Relaxed point defects in CaSiSc8S10 (P-1)

Each is one defect in a periodic cell, named by the atoms that it adds and removes. Nearby atoms may have rearranged, and its site needn't be the most stable one. Unless it was free, the lattice is the bulk crystal's, which may come from another functional.

One interstitial He atom (Ca3HeS30Sc24Si3), relaxed in r2SCAN with the lattice free:
61
Lattice="-3.2408 -5.1878 -7.7066 -5.4293 -2.9402 7.7477 -5.3182 11.0559 -7.7571" pbc="T T T"
S -7.529 4.581 -13.284
Sc -9.71 5.28 -11.984
Sc -6.418 3.493 -11.214
Sc -6.48 0.026 -9.862
S -8.602 4.179 -9.922
S -5.302 2.34 -9.188
Sc -7.559 6.457 -9.207
S -8.625 0.508 -8.384
Sc -10.764 4.669 -8.406
S -6.43 8.631 -8.413
Si -5.407 -1.14 -7.721
Ca -7.525 2.913 -7.742
Sc -4.317 1.169 -7.053
S -6.453 5.326 -7.082
Sc -10.783 1.164 -7.049
S -5.495 -4.627 -6.26
Sc -7.528 -0.618 -6.25
S -9.733 3.484 -6.301
Sc -5.33 7.499 -6.282
Sc -4.337 -2.307 -5.581
Sc -8.598 5.811 -5.603
S -6.476 1.661 -5.542
S -7.535 8.164 -4.954
S -9.733 0.04 -4.923
S -3.262 0.04 -4.931
He -11.915 4.12 -4.873
S -6.398 -1.669 -4.183
Sc -8.655 2.342 -4.25
S -10.65 6.468 -4.199
S -4.191 6.45 -4.215
S -9.847 -3.548 -3.513
S -3.415 -3.538 -3.497
Sc -5.377 0.558 -3.475
S -7.647 4.575 -3.539
S -6.505 -5.257 -2.77
S -10.763 2.847 -2.77
S -4.305 2.863 -2.803
S -7.557 1.241 -2.182
Sc -5.457 -2.903 -2.111
Sc -9.707 5.213 -2.139
Sc -8.716 -4.598 -1.451
Sc -6.51 3.52 -1.475
S -8.543 7.532 -1.463
S -4.272 -0.589 -1.443
Sc -9.715 1.726 -0.661
Sc -3.252 1.737 -0.68
S -7.59 -2.422 -0.639
Si -4.363 -4.076 0.02
Ca -6.498 -0.014 0.01
Ca -0.027 -0.013 -0.007
Si -8.633 4.042 -0.003
S -7.623 -5.716 0.664
Sc -3.274 -1.765 0.681
S -5.411 2.394 0.656
Sc -6.485 -3.552 1.489
S -8.726 0.555 1.462
Sc -7.558 2.875 2.135
S -5.435 -1.272 2.196
Sc -7.618 -0.594 3.489
Sc -4.329 -2.367 4.264
S -6.519 -1.694 5.554
